Relaxed surfaces of SrCu9Si4 (I4/mcm)

Miller indices refer to the conventional cell with roughly a = 8.1 Å, c = 11.5 Å. A slab's termination, or an adsorbate's site, needn't be the most stable one. Unless it was free, the lattice is the bulk crystal's, which may come from another functional.

A (001) slab (36 Cu, 16 Si and 4 Sr atoms), relaxed in r2SCAN:
56
Lattice="8.0869 0 0 0 8.0869 0 0 0 26.9326" pbc="T T F"
Sr 0 0 7.86
Cu 3.113 0.889 8.61
Cu 7.198 3.113 8.61
Cu 0.889 4.974 8.61
Cu 4.974 7.198 8.61
Si 5.473 1.473 9.148
Si 1.473 2.614 9.148
Si 6.613 5.473 9.148
Si 2.614 6.613 9.148
Cu 1.639 0.508 10.624
Cu 7.579 1.639 10.624
Cu 3.54 2.401 10.579
Cu 5.686 3.54 10.579
Cu 2.401 4.547 10.579
Cu 4.547 5.686 10.579
Cu 0.508 6.448 10.624
Cu 6.448 7.579 10.624
Cu 4.043 0 10.668
Cu 0 4.043 10.668
Si 5.474 1.439 11.875
Si 1.439 2.613 11.875
Si 6.648 5.474 11.875
Si 2.613 6.648 11.875
Cu 3.032 1.005 12.713
Cu 7.082 3.032 12.713
Cu 1.005 5.055 12.713
Cu 5.055 7.082 12.713
Sr 0 0 13.477
Sr 4.043 4.043 13.456
Cu 5.049 1.011 14.219
Cu 1.011 3.038 14.219
Cu 7.076 5.049 14.219
Cu 3.038 7.076 14.219
Si 2.605 1.431 15.057
Si 6.656 2.605 15.057
Si 1.431 5.482 15.057
Si 5.482 6.656 15.057
Cu 4.043 0 16.264
Cu 4.552 2.405 16.309
Cu 2.405 3.535 16.309
Cu 0 4.043 16.264
Cu 5.682 4.552 16.309
Cu 3.535 5.682 16.309
Cu 6.445 0.503 16.354
Cu 0.503 1.642 16.354
Cu 7.584 6.445 16.354
Cu 1.642 7.584 16.354
Si 2.57 1.43 17.785
Si 6.657 2.57 17.785
Si 1.43 5.517 17.785
Si 5.517 6.657 17.785
Cu 4.933 0.93 18.323
Cu 0.93 3.154 18.323
Cu 7.157 4.933 18.323
Cu 3.154 7.157 18.323
Sr 4.043 4.043 19.073

A (001) slab (36 Cu, 16 Si and 4 Sr atoms), relaxed in r2SCAN with the first 18 atoms held:
56
Lattice="8.0869 0 0 0 8.0869 0 0 0 26.1532" pbc="T T F"
Si 2.622 1.422 11.918
Si 6.665 2.622 11.918
Si 1.422 5.465 11.918
Si 5.465 6.665 11.918
Cu 5.038 0.994 12.687
Cu 0.994 3.049 12.687
Cu 7.093 5.038 12.687
Cu 3.049 7.093 12.687
Sr 0 0 13.466
Sr 4.043 4.043 13.466
Cu 3.049 0.994 14.246
Cu 7.093 3.049 14.246
Cu 0.994 5.038 14.246
Cu 5.038 7.093 14.246
Si 5.465 1.422 15.015
Si 1.422 2.622 15.015
Si 6.665 5.465 15.015
Si 2.622 6.665 15.015
Sr 0 0 7.882
Sr 4.043 4.043 7.882
Cu 4.967 0.924 8.591
Cu 0.924 3.12 8.591
Cu 7.163 4.967 8.591
Cu 3.12 7.163 8.591
Si 2.61 1.434 9.143
Si 6.653 2.61 9.143
Si 1.434 5.477 9.143
Si 5.477 6.653 9.143
Cu 4.043 0 10.644
Cu 6.447 0.512 10.617
Cu 0.512 1.64 10.617
Cu 4.556 2.403 10.617
Cu 2.403 3.531 10.617
Cu 0 4.043 10.644
Cu 5.684 4.556 10.617
Cu 3.531 5.684 10.617
Cu 7.575 6.447 10.617
Cu 1.64 7.575 10.617
Cu 4.043 0 16.283
Cu 1.637 0.513 16.326
Cu 7.574 1.637 16.326
Cu 3.53 2.406 16.326
Cu 5.681 3.53 16.326
Cu 0 4.043 16.283
Cu 2.406 4.557 16.326
Cu 4.557 5.681 16.326
Cu 0.513 6.45 16.326
Cu 6.45 7.574 16.326
Si 5.504 1.46 17.754
Si 1.46 2.583 17.754
Si 6.627 5.504 17.754
Si 2.583 6.627 17.754
Cu 3.131 0.913 18.313
Cu 7.174 3.131 18.313
Cu 0.913 4.956 18.313
Cu 4.956 7.174 18.313

A (101) slab (72 Cu, 32 Si and 8 Sr atoms), relaxed in r2SCAN with the first 42 atoms held:
112
Lattice="8.1209 0 0 -0.0679 14.0265 0 0 0 28.6425" pbc="T T F"
Cu 5.175 3.594 12.24
Cu 1.081 10.607 12.24
Cu 0.587 0.809 12.272
Si 0.35 6.101 12.268
Cu 4.614 7.822 12.272
Si 4.376 13.114 12.268
Cu 6.108 5.818 12.666
Cu 2.013 12.832 12.666
Cu 3.014 1.029 13.092
Cu 7.601 3.814 13.06
Si 3.744 5.536 13.064
Cu 7.04 8.043 13.092
Cu 3.507 10.828 13.06
Si 7.771 12.549 13.064
Si 1.134 2.372 14.046
Cu 3.532 3.235 14.017
Cu 1.577 4.903 13.955
Si 5.16 9.386 14.046
Cu 7.558 10.248 14.017
Cu 5.604 11.916 13.955
Sr 6.142 1.136 14.321
Sr 2.047 8.15 14.321
Si 5.639 4.448 14.596
Cu 5.175 6.954 14.625
Si 1.545 11.461 14.596
Cu 1.081 13.967 14.625
Cu 7.601 6.107 14.688
Cu 3.507 13.12 14.688
Si 3.029 1.284 15.579
Cu 7.718 3.747 15.583
Cu 3.532 5.394 15.551
Si 7.055 8.298 15.579
Cu 3.624 10.761 15.583
Cu 7.558 12.408 15.551
Cu 2.081 3.468 15.977
Cu 6.108 10.481 15.977
Cu 0.63 1.541 16.403
Cu 4.565 3.188 16.37
Si 1.134 5.651 16.375
Cu 4.657 8.554 16.403
Cu 0.47 10.201 16.37
Si 5.16 12.664 16.375
Sr 2.03 12.942 7.774
Si 1.575 2.37 8.079
Si 5.552 9.467 8.112
Cu 5.168 11.721 8.224
Cu 1.146 4.633 8.29
Cu 7.468 10.916 8.405
Cu 3.471 3.943 8.47
Cu 3.555 1.572 9.048
Cu 7.637 3.029 9.037
Si 2.832 6.104 9.004
Cu 3.501 10.122 8.985
Si 6.932 13.093 8.961
Cu 6.06 1.161 9.113
Cu 1.96 8.214 9.125
Cu 7.516 8.57 9.063
Cu 4.468 7.911 9.64
Cu 0.428 0.849 9.692
Si 5.271 3.301 9.749
Si 1.143 10.335 9.738
Cu 0.545 6.369 9.848
Cu 4.553 13.378 9.813
Cu 4.599 5.51 10.517
Cu 0.495 12.525 10.615
Si 2.52 0.196 10.726
Cu 7.045 4.715 10.694
Si 6.527 7.158 10.676
Cu 2.949 11.729 10.726
Sr 2.042 3.5 11.13
Sr 6.077 10.507 11.147
Si 2.937 9.237 11.248
Cu 4.702 1.388 11.322
Si 7.027 2.214 11.274
Cu 0.597 8.408 11.309
Cu 2.538 6.751 11.39
Cu 6.55 13.749 11.366
Cu 7.084 0.018 17.322
Cu 4.683 0.844 17.262
Cu 3 7.028 17.331
Cu 0.589 7.86 17.266
Si 6.629 2.445 17.373
Si 2.535 9.463 17.388
Sr 6.147 5.804 17.499
Sr 2.06 12.812 17.512
Cu 0.656 3.725 17.936
Cu 4.682 10.731 17.93
Si 7.087 11.552 17.917
Si 3.026 4.516 17.964
Cu 6.616 9.016 18.044
Cu 2.568 2.009 18.106
Cu 1.26 5.954 18.799
Cu 5.303 12.952 18.828
Si 0.344 1.467 18.882
Si 4.376 8.476 18.916
Cu 4.672 3.097 19.011
Cu 0.621 10.096 18.955
Cu 6.221 1.095 19.521
Cu 2.128 8.09 19.519
Si 3.958 0.788 19.636
Cu 7.058 3.384 19.607
Cu 3.749 6.09 19.582
Cu 7.754 13.133 19.586
Si 7.968 7.846 19.69
Cu 2.979 10.392 19.655
Cu 1.782 0.22 20.175
Cu 5.805 7.234 20.242
Cu 7.64 5.622 20.39
Cu 3.501 12.616 20.376
Si 5.496 4.836 20.516
Si 1.33 11.83 20.584
Sr 6.192 10.563 20.87

A (112) slab (54 Cu, 24 Si and 6 Sr atoms), relaxed in r2SCAN with the first 32 atoms held:
84
Lattice="8.1209 0 0 0 11.4366 0 0 0 27.581" pbc="T T F"
Sr 6.142 0 11.76
Cu 2.081 2.859 11.76
Sr 6.142 5.718 11.76
Cu 2.081 8.577 11.76
Si 7.839 2.859 12.248
Cu 4.565 8.577 12.243
Cu 1.149 0.799 12.701
Cu 1.149 4.919 12.701
Si 3.029 6.567 12.7
Si 3.029 10.588 12.7
Cu 3.575 1.453 13.242
Cu 3.575 4.265 13.242
Cu 0.63 7.253 13.223
Cu 0.63 9.902 13.223
Cu 5.672 2.859 13.341
Si 6.644 8.577 13.453
Si 1.613 2.859 14.128
Cu 2.585 8.577 14.24
Cu 4.682 7.172 14.339
Cu 4.682 9.983 14.339
Cu 7.626 1.535 14.358
Cu 7.626 4.183 14.358
Si 5.228 0.849 14.881
Si 5.228 4.87 14.881
Cu 7.108 6.517 14.88
Cu 7.108 10.638 14.88
Cu 3.692 2.859 15.338
Si 0.418 8.577 15.333
Sr 2.115 0 15.821
Cu 6.176 2.859 15.821
Sr 2.115 5.718 15.821
Cu 6.176 8.577 15.821
Cu 6.099 2.837 7.666
Sr 2.068 11.426 7.797
Si 3.714 8.593 8.322
Cu 0.28 2.817 8.354
Si 6.91 0.843 8.585
Si 6.85 4.821 8.635
Cu 5.218 6.565 8.709
Cu 5.215 10.597 8.692
Cu 4.613 1.551 9.145
Cu 4.614 4.143 9.171
Cu 7.569 7.047 9.248
Cu 7.55 10.04 9.23
Si 2.505 2.883 9.313
Cu 1.524 8.59 9.365
Si 5.644 8.582 9.915
Cu 0.523 4.348 10.233
Cu 0.504 1.406 10.317
Cu 6.554 2.847 10.267
Cu 3.517 7.237 10.318
Cu 3.539 9.932 10.36
Cu 2.968 0.821 10.823
Cu 2.97 4.901 10.816
Si 1.168 6.564 10.786
Si 1.139 10.587 10.804
Cu 7.714 8.568 11.242
Si 4.39 2.851 11.276
Cu 0.514 2.873 16.334
Si 3.856 8.587 16.299
Si 7.128 0.85 16.782
Si 7.093 4.874 16.81
Cu 5.279 6.524 16.768
Cu 5.285 10.624 16.763
Cu 4.715 1.514 17.245
Cu 4.728 4.189 17.288
Cu 1.698 8.59 17.332
Cu 7.727 10.021 17.264
Cu 7.698 7.106 17.353
Si 2.623 2.841 17.511
Cu 6.695 2.853 18.276
Si 5.75 8.547 18.263
Cu 0.67 1.424 18.402
Cu 0.645 4.356 18.407
Cu 3.594 7.302 18.365
Cu 3.593 9.86 18.4
Cu 3.031 0.776 18.881
Cu 3.014 4.934 18.86
Si 1.382 6.626 18.886
Si 1.348 10.575 18.941
Cu 0.033 8.615 19.21
Si 4.462 2.84 19.306
Sr 6.203 0.008 19.783
Cu 2.11 2.868 19.82

A (114) slab (72 Cu, 32 Si and 8 Sr atoms), relaxed in r2SCAN with the first 44 atoms held:
112
Lattice="11.4366 0 0 5.7183 12.8081 0 0 0 25.5063" pbc="T T F"
Si 8.577 10.141 10.847
Si 2.859 3.834 11.039
Cu 6.517 6.563 11.157
Cu 10.638 6.563 11.157
Cu 1.453 1.692 11.257
Cu 4.265 1.692 11.257
Cu 4.183 5.905 11.488
Cu 12.971 5.905 11.488
Si 4.87 8.346 11.752
Si 12.285 8.346 11.752
Cu 14.296 9.948 11.806
Sr 5.718 11.596 11.848
Sr 11.437 11.596 11.848
Cu 8.577 0.437 11.89
Si 6.567 2.038 11.944
Si 10.588 2.038 11.944
Cu 7.253 4.479 12.208
Cu 9.902 4.479 12.208
Cu 7.172 8.692 12.439
Cu 9.983 8.692 12.439
Cu 4.919 3.822 12.539
Cu 12.236 3.822 12.539
Si 8.577 6.551 12.657
Si 2.859 0.243 12.849
Cu 2.859 2.639 13.135
Cu 8.577 2.639 13.135
Cu 14.296 7.437 13.072
Cu 8.577 10.649 13.198
Si 2.859 5.035 13.421
Si 14.296 11.536 13.613
Cu 0.799 1.457 13.731
Cu 4.919 1.457 13.731
Cu 4.265 9.394 13.831
Cu 12.89 9.394 13.831
Cu 7.253 0.799 14.063
Cu 9.902 0.799 14.063
Si 6.567 3.24 14.327
Si 10.588 3.24 14.327
Cu 8.577 4.842 14.381
Sr 5.718 6.49 14.422
Sr 11.437 6.49 14.422
Cu 8.577 8.139 14.464
Si 6.567 9.74 14.518
Si 10.588 9.74 14.518
Si 14.296 10.507 7.849
Cu 8.577 0.08 7.93
Cu 2.859 0.143 7.953
Cu 8.577 4.635 8.178
Cu 14.296 8.059 8.222
Si 8.577 2.351 8.321
Si 8.577 9 8.479
Cu 7.312 6.822 8.723
Cu 9.843 6.822 8.723
Cu 12.223 11.721 8.709
Cu 16.368 11.721 8.709
Cu 7.303 11.032 8.92
Cu 9.852 11.032 8.92
Si 0.914 0.544 9.157
Si 4.804 0.544 9.157
Sr 5.647 3.878 9.166
Sr 11.508 3.878 9.166
Cu 2.859 2.141 9.293
Cu 2.859 5.682 9.341
Si 4.923 7.132 9.262
Si 12.232 7.132 9.262
Cu 12.936 9.582 9.663
Cu 15.655 9.582 9.663
Cu 7.114 1.06 9.793
Cu 10.041 1.06 9.793
Cu 6.525 8.924 9.952
Cu 10.63 8.924 9.952
Si 14.296 11.652 10.08
Si 8.577 5.36 10.336
Cu 8.577 2.94 10.63
Cu 8.577 7.776 10.621
Cu 14.296 7.757 10.612
Cu 8.577 12.519 10.568
Cu 7.256 12.156 14.741
Cu 9.899 12.156 14.741
Cu 4.299 3.617 14.992
Cu 12.856 3.617 14.992
Cu 12.236 11.534 15.042
Cu 16.356 11.534 15.042
Si 2.859 1.473 15.343
Si 14.296 7.966 15.418
Cu 8.577 2.348 15.61
Cu 14.296 10.311 15.642
Cu 2.859 5.542 15.753
Cu 8.577 10.296 15.83
Si 14.296 12.79 16.077
Cu 4.946 9.135 16.312
Cu 12.209 9.135 16.312
Cu 7.194 4.295 16.38
Cu 9.961 4.295 16.38
Si 8.577 6.425 16.439
Cu 7.246 8.454 16.598
Cu 9.909 8.454 16.598
Si 6.504 11 16.89
Si 10.651 11 16.89
Cu 8.577 12.436 16.879
Sr 5.717 1.423 17.016
Sr 11.438 1.423 17.016
Cu 2.859 3.313 16.984
Si 4.821 4.687 17.116
Si 12.334 4.687 17.116
Cu 4.122 7.018 17.303
Cu 13.033 7.018 17.303
Cu 6.439 6.33 17.423
Cu 10.716 6.33 17.423
Cu 12.996 11.228 17.454
Cu 15.595 11.228 17.454
Si 14.296 9.067 17.779

A (103) slab (54 Cu, 24 Si and 6 Sr atoms), relaxed in r2SCAN with the first 33 atoms held:
84
Lattice="8.0869 0 0 -4.0435 13.4312 0 0 0 25.6562" pbc="T T F"
Si 5.465 4.332 10.899
Cu -0.994 6.133 10.895
Cu 0.52 0.985 11.012
Sr 4.043 7.365 11.172
Cu 4.564 0.314 11.331
Cu -0.994 8.598 11.449
Si -2.622 10.398 11.445
Cu 3.049 4.277 11.777
Cu -1.65 12.725 11.816
Si 1.422 9.314 11.96
Cu 4.043 12.255 12.04
Si 2.622 1.764 12.119
Cu 0.994 6.802 12.303
Cu 1.65 11.785 12.263
Si 6.665 0.681 12.635
Cu 5.038 2.481 12.631
Cu -0.52 10.765 12.748
Sr 0 3.713 12.908
Cu 3.523 10.093 13.067
Cu 5.038 4.946 13.185
Si -1.422 6.746 13.181
Cu 0.994 0.625 13.513
Cu -2.393 9.073 13.552
Si 2.622 5.662 13.696
Cu 0 8.603 13.776
Si -2.622 11.544 13.855
Cu 3.049 3.15 14.039
Cu 2.393 8.133 13.999
Si 1.422 10.46 14.371
Cu 3.049 12.26 14.367
Cu 4.564 7.113 14.484
Sr 4.043 0.062 14.644
Cu 0.52 6.442 14.803
Sr 0.004 1.366 7.797
Si 1.539 4.336 8.003
Cu 3.115 2.498 8.131
Cu 4.585 7.635 8.153
Cu 0.025 6.174 8.364
Cu 2.405 6.65 8.423
Cu 3.153 11.311 8.449
Si 5.47 3.213 8.495
Si 2.745 9.015 8.562
Cu 5.763 5.622 8.809
Cu 4.978 0.83 8.869
Si -1.401 7.894 9.136
Cu 5.091 9.742 9.222
Cu 3.573 4.69 9.309
Sr -0.003 11.007 9.33
Cu -0.516 4.017 9.506
Si 2.617 0.601 9.628
Cu -3.049 12.24 9.734
Cu 0.954 7.98 9.947
Cu 1.618 2.972 10.138
Si 2.611 12.974 10.082
Si 1.391 5.395 10.339
Cu 4.038 2.502 10.373
Cu 6.46 2.045 10.57
Cu 3.06 10.36 10.631
Cu 7.142 1.288 14.94
Si 5.51 3.12 14.922
Cu -0.977 10.503 15.186
Cu -1.618 5.384 15.27
Cu 4.04 4.921 15.436
Si 1.408 2.035 15.455
Cu 1.628 4.476 15.709
Si -1.398 7.832 15.76
Cu -3.086 12.865 15.865
Cu 0.982 8.622 16.056
Si 2.59 6.815 16.188
Cu -0.492 3.428 16.353
Cu 3.604 2.716 16.494
Sr 4.037 9.835 16.485
Cu 1.047 11.13 16.582
Si 2.653 12.956 16.681
Cu 4.971 6.582 16.93
Cu 5.789 1.809 17.017
Si 5.502 4.203 17.311
Si -1.298 11.852 17.252
Cu 2.414 0.769 17.375
Cu -0.928 9.558 17.352
Cu 0.038 1.24 17.455
Cu 3.138 4.889 17.679
Cu 0.55 13.23 17.658
Si 1.54 3.061 17.763

A (110) slab (36 Cu, 16 Si and 4 Sr atoms), relaxed in r2SCAN:
56
Lattice="8.1209 0 0 -0.0679 8.1207 0 0 0 26.8366" pbc="T T F"
Sr 1.979 6.09 7.778
Cu 1.126 1.114 8.599
Cu 2.9 2.947 8.599
Si 6.958 5.198 8.621
Si 5.122 6.983 8.621
Cu 3.523 0.52 9.166
Cu 0.504 3.54 9.166
Cu 4.613 4.66 9.24
Cu 7.466 7.521 9.24
Si 7.724 1.547 10.467
Si 4.424 2.513 10.467
Si 2.493 4.417 10.529
Si 1.465 7.764 10.529
Cu 5.619 0.442 10.553
Cu 2.013 2.03 10.575
Cu 6.528 3.619 10.553
Cu 0.403 5.621 10.625
Cu 3.556 6.56 10.625
Cu 6.04 6.09 10.665
Cu 3.53 0.556 11.938
Cu 0.497 3.504 11.938
Cu 4.584 4.604 11.944
Cu 7.496 7.577 11.944
Cu 1.088 1.091 12.571
Cu 2.939 2.969 12.571
Si 6.993 5.149 12.608
Si 5.087 7.032 12.608
Sr 6.074 2.03 13.394
Sr 1.979 6.09 13.442
Si 2.966 1.089 14.228
Si 1.06 2.971 14.228
Cu 5.114 5.152 14.266
Cu 6.965 7.029 14.266
Cu 0.557 0.544 14.893
Cu 3.469 3.517 14.893
Cu 7.556 4.617 14.899
Cu 4.523 7.564 14.899
Cu 4.498 1.561 16.212
Cu 2.013 2.03 16.172
Cu 7.65 2.5 16.212
Si 6.588 0.357 16.307
Si 5.56 3.704 16.307
Cu 1.525 4.502 16.284
Cu 6.04 6.09 16.261
Cu 2.434 7.679 16.284
Si 3.629 5.608 16.369
Si 0.33 6.573 16.369
Cu 0.587 0.6 17.596
Cu 3.44 3.461 17.596
Cu 7.549 4.581 17.67
Cu 4.53 7.6 17.67
Si 2.931 1.138 18.216
Si 1.095 2.923 18.216
Cu 5.153 5.174 18.238
Cu 6.927 7.007 18.238
Sr 6.074 2.03 19.058

A (100) slab (54 Cu, 24 Si and 6 Sr atoms), relaxed in r2SCAN with the first 28 atoms held:
84
Lattice="8.0869 0 0 0 11.5326 0 0 0 27.01" pbc="T T F"
Cu 0 0 11.743
Sr 4.043 2.883 11.743
Cu 0 5.766 11.743
Sr 4.043 8.649 11.743
Cu 2.393 0 12.264
Cu 5.694 5.766 12.264
Cu 0.994 2.104 12.738
Cu 7.093 3.663 12.738
Cu 7.093 7.87 12.738
Cu 0.994 9.429 12.738
Si 6.665 1.334 13.165
Si 1.422 4.432 13.165
Si 1.422 7.101 13.165
Si 6.665 10.198 13.165
Cu 4.564 0 13.394
Cu 3.523 5.766 13.394
Cu 0.52 0 14.137
Cu 7.567 5.766 14.137
Si 2.622 1.334 14.365
Si 5.465 4.432 14.365
Si 5.465 7.101 14.365
Si 2.622 10.198 14.365
Cu 5.038 2.104 14.793
Cu 3.049 3.663 14.793
Cu 3.049 7.87 14.793
Cu 5.038 9.429 14.793
Cu 6.437 0 15.267
Cu 1.65 5.766 15.267
Cu 4.022 0 7.712
Sr 0 2.883 7.737
Cu 4.064 5.766 7.712
Sr 0 8.649 7.737
Cu 1.697 0 8.355
Cu 6.39 5.766 8.355
Cu 3.073 2.131 8.739
Cu 5.014 3.635 8.739
Cu 5.014 7.898 8.739
Cu 3.073 9.401 8.739
Si 5.416 1.317 9.117
Si 2.671 4.449 9.117
Si 2.671 7.083 9.117
Si 5.416 10.216 9.117
Cu 7.475 0 9.315
Cu 0.612 5.766 9.315
Cu 3.52 0 10.129
Cu 4.567 5.766 10.129
Si 1.383 1.349 10.302
Si 6.704 4.417 10.302
Si 6.704 7.115 10.302
Si 1.383 10.184 10.302
Cu 7.088 2.097 10.744
Cu 0.999 3.67 10.744
Cu 0.999 7.863 10.744
Cu 7.088 9.436 10.744
Cu 5.685 0 11.23
Cu 2.402 5.766 11.23
Sr 0 2.883 15.727
Sr 0 8.649 15.727
Cu 4.027 0 15.811
Cu 4.06 5.766 15.811
Cu 1.621 0 16.247
Cu 6.466 5.766 16.247
Cu 3.004 2.101 16.832
Cu 5.083 3.665 16.832
Cu 5.083 7.867 16.832
Cu 3.004 9.431 16.832
Si 5.379 1.378 17.214
Si 2.707 4.388 17.214
Si 2.707 7.145 17.214
Si 5.379 10.154 17.214
Cu 7.535 0 17.478
Cu 0.552 5.766 17.478
Cu 3.401 0 18.196
Cu 4.686 5.766 18.196
Si 1.311 1.217 18.384
Si 6.776 4.55 18.384
Si 6.776 6.983 18.384
Si 1.311 10.316 18.384
Cu 7.088 2.204 18.587
Cu 0.999 3.562 18.587
Cu 0.999 7.971 18.587
Cu 7.088 9.328 18.587
Cu 5.726 0 19.059
Cu 2.361 5.766 19.059

A (111) slab (72 Cu, 32 Si and 8 Sr atoms), relaxed in r2SCAN with the first 44 atoms held:
112
Lattice="11.4366 0 0 -5.7183 12.8725 0 0 0 25.6037" pbc="T T F"
Cu 8.577 3.927 10.912
Cu 2.859 10.342 10.954
Si -0.849 7.632 11.179
Si 6.567 7.632 11.179
Cu 1.535 12.518 11.302
Cu 4.183 12.518 11.302
Cu 1.453 8.321 11.521
Cu 4.265 8.321 11.521
Si 2.859 4.348 11.795
Cu 0.799 5.848 11.773
Cu 4.919 5.848 11.773
Si 2.859 0.818 11.94
Sr 0 2.583 11.867
Sr 5.718 2.583 11.867
Cu -4.919 12.191 11.962
Cu -0.799 12.191 11.962
Cu -4.265 9.718 12.214
Cu -1.453 9.718 12.214
Cu -1.535 5.521 12.432
Cu 7.253 5.521 12.432
Si 0.849 10.407 12.555
Si 4.87 10.407 12.555
Cu 8.577 1.239 12.823
Cu -2.859 7.696 12.781
Si 2.859 6.739 12.981
Cu -2.859 11.602 13.148
Cu 2.859 11.602 13.148
Si 8.577 3.594 13.316
Cu 2.859 2.636 13.516
Cu 2.859 9.093 13.473
Si 0.849 12.798 13.741
Si 4.87 12.798 13.741
Cu 1.535 4.811 13.864
Cu 4.183 4.811 13.864
Cu 1.453 0.615 14.083
Cu 4.265 0.615 14.083
Cu -0.799 11.014 14.335
Cu 6.517 11.014 14.335
Sr 0 7.749 14.429
Sr 5.718 7.749 14.429
Si -2.859 9.514 14.357
Cu -0.799 4.484 14.523
Cu 6.517 4.484 14.523
Si 8.577 5.985 14.501
Cu 2.859 1.068 7.921
Cu 2.859 3.564 7.915
Si -2.859 9.13 7.938
Cu 8.577 1.55 8.132
Si 2.859 5.997 8.306
Cu -2.859 11.393 8.456
Si 0.941 2.259 8.595
Si 4.777 2.259 8.595
Cu 8.577 5.076 8.63
Cu -1.56 7.401 8.781
Cu 7.279 7.401 8.781
Cu -1.218 3.186 9.033
Cu 6.937 3.186 9.033
Sr 0.071 10.323 9.142
Sr 5.647 10.323 9.142
Cu 6.513 0.767 9.235
Cu 10.642 0.767 9.235
Si 2.859 12.229 9.246
Cu 0.854 7.018 9.377
Cu 4.865 7.018 9.377
Si 2.859 8.376 9.365
Cu 1.323 4.469 9.601
Cu 4.395 4.469 9.601
Cu 1.561 0.302 9.845
Cu 4.157 0.302 9.845
Si -0.834 5.331 9.906
Si 6.552 5.331 9.906
Cu 2.859 2.521 10.3
Cu -2.859 8.97 10.342
Si 8.577 1.608 10.452
Cu 2.859 6.344 10.64
Cu -2.859 6.466 10.632
Si -2.859 11.287 10.786
Cu 7.227 2.033 14.743
Cu 9.928 2.033 14.743
Cu 1.547 10.713 14.967
Cu 4.172 10.713 14.967
Si 0.818 2.668 15.092
Si 4.901 2.668 15.092
Cu 8.577 0.008 15.404
Cu 2.859 6.428 15.366
Cu 2.859 3.877 15.598
Si -2.859 11.928 15.617
Cu 8.577 4.068 15.865
Cu 2.859 1.362 16.044
Si 2.859 8.768 16.035
Cu -2.859 7.861 16.23
Si 0.781 5.022 16.409
Si 4.937 5.022 16.409
Cu -4.138 10.038 16.431
Cu -1.58 10.038 16.431
Cu -1.349 5.969 16.594
Cu 7.067 5.969 16.594
Cu -0.809 3.233 16.828
Cu 6.528 3.233 16.828
Si 8.577 1.935 16.889
Cu 0.862 9.643 17.045
Cu 4.856 9.643 17.045
Si 2.859 11.06 17.04
Sr 0.062 12.869 17.061
Sr 5.656 12.869 17.061
Cu 1.295 7.193 17.161
Cu 4.423 7.193 17.161
Cu 1.588 2.98 17.414
Cu 4.13 2.98 17.414
Si -0.835 8.144 17.479
Si 6.553 8.144 17.479
Cu 2.859 5.208 17.603

A (211) slab (54 Cu, 24 Si and 6 Sr atoms), relaxed in r2SCAN with the first 33 atoms held:
84
Lattice="8.1209 0 0 -3.9586 13.4564 0 0 0 26.1197" pbc="T T F"
Si -0.282 7.17 11.054
Si -0.998 12.109 11.151
Si 7.055 3.049 11.34
Cu 0.587 4.79 11.489
Cu 5.672 8.159 11.518
Sr 2.047 1.838 11.709
Si 1.613 8.871 11.852
Cu 7.04 0.647 12.032
Cu -3.396 12.291 11.994
Cu 3.014 5.002 12.312
Cu 3.692 9.966 12.366
Cu 0.655 13.336 12.395
Cu -1.945 10.404 12.572
Cu 3.575 7.472 12.748
Cu 5.175 2.349 12.832
Cu 0.538 10.841 12.777
Cu 1.149 6.704 13.111
Cu -0.495 8.517 13.149
Si 2.617 11.936 13.291
Sr 6.142 5.513 13.434
Cu -1.442 12.648 13.625
Cu -0.52 2.561 13.654
Si 1.134 4.302 13.803
Si 5.228 8.699 13.992
Si 0.35 0.181 14.09
Cu 3.532 3.537 14.202
Cu 6.108 0.623 14.297
Cu 4.725 11.165 14.392
Si 3.744 1.065 14.504
Si 3.029 6.003 14.602
Si -0.998 10.4 14.791
Cu 0.655 12.141 14.94
Cu 1.577 2.054 14.969
Si -1.195 4.844 7.947
Sr -1.958 7.945 8.269
Si 1.514 1.321 8.62
Cu 4.684 4.944 8.645
Cu 2.974 6.759 8.697
Cu 3.507 2.562 9.026
Cu 6.084 2.963 8.98
Cu 0.545 5.953 9.007
Cu -1.072 11.156 9.017
Cu 0.46 3.432 9.184
Cu 3.445 0.156 9.414
Cu 1.155 8.402 9.428
Cu -2.866 12.745 9.629
Cu 7.618 1.196 9.745
Si 2.51 4.593 9.697
Sr 2.148 11.604 9.848
Cu 3.557 8.65 10.216
Cu -1.534 5.291 10.34
Si -2.962 10.379 10.308
Si 5.217 1.345 10.484
Si 4.442 6.304 10.649
Cu -0.487 9.619 10.757
Cu 4.663 3.791 10.924
Cu 2.064 6.704 10.871
Sr 2.13 9.189 15.081
Si 5.635 2.697 15.41
Cu 0.587 6.22 15.4
Cu -1.079 8 15.492
Cu 4.655 7.224 15.841
Cu 3.102 12.401 15.763
Cu -0.466 3.905 15.862
Cu 2.079 4.374 15.942
Cu 7.622 1.434 16.164
Cu 4.628 4.694 16.234
Cu -2.785 9.68 16.293
Cu 5.155 0.518 16.552
Cu 3.497 2.438 16.622
Si -1.483 5.897 16.824
Cu -0.307 9.932 17.019
Sr -1.915 12.852 17.022
Cu 2.481 6.727 17.136
Si 1.347 11.689 17.267
Si 1.185 2.716 17.426
Cu 3.507 10.749 17.432
Si 0.31 7.545 17.46
Cu 0.632 5.115 17.769
Cu -1.894 8.022 17.946
Si 3.975 8.494 17.937
Si 2.951 4.352 18.134
Cu 1.757 9.249 18.096
Cu 4.599 6.15 18.2
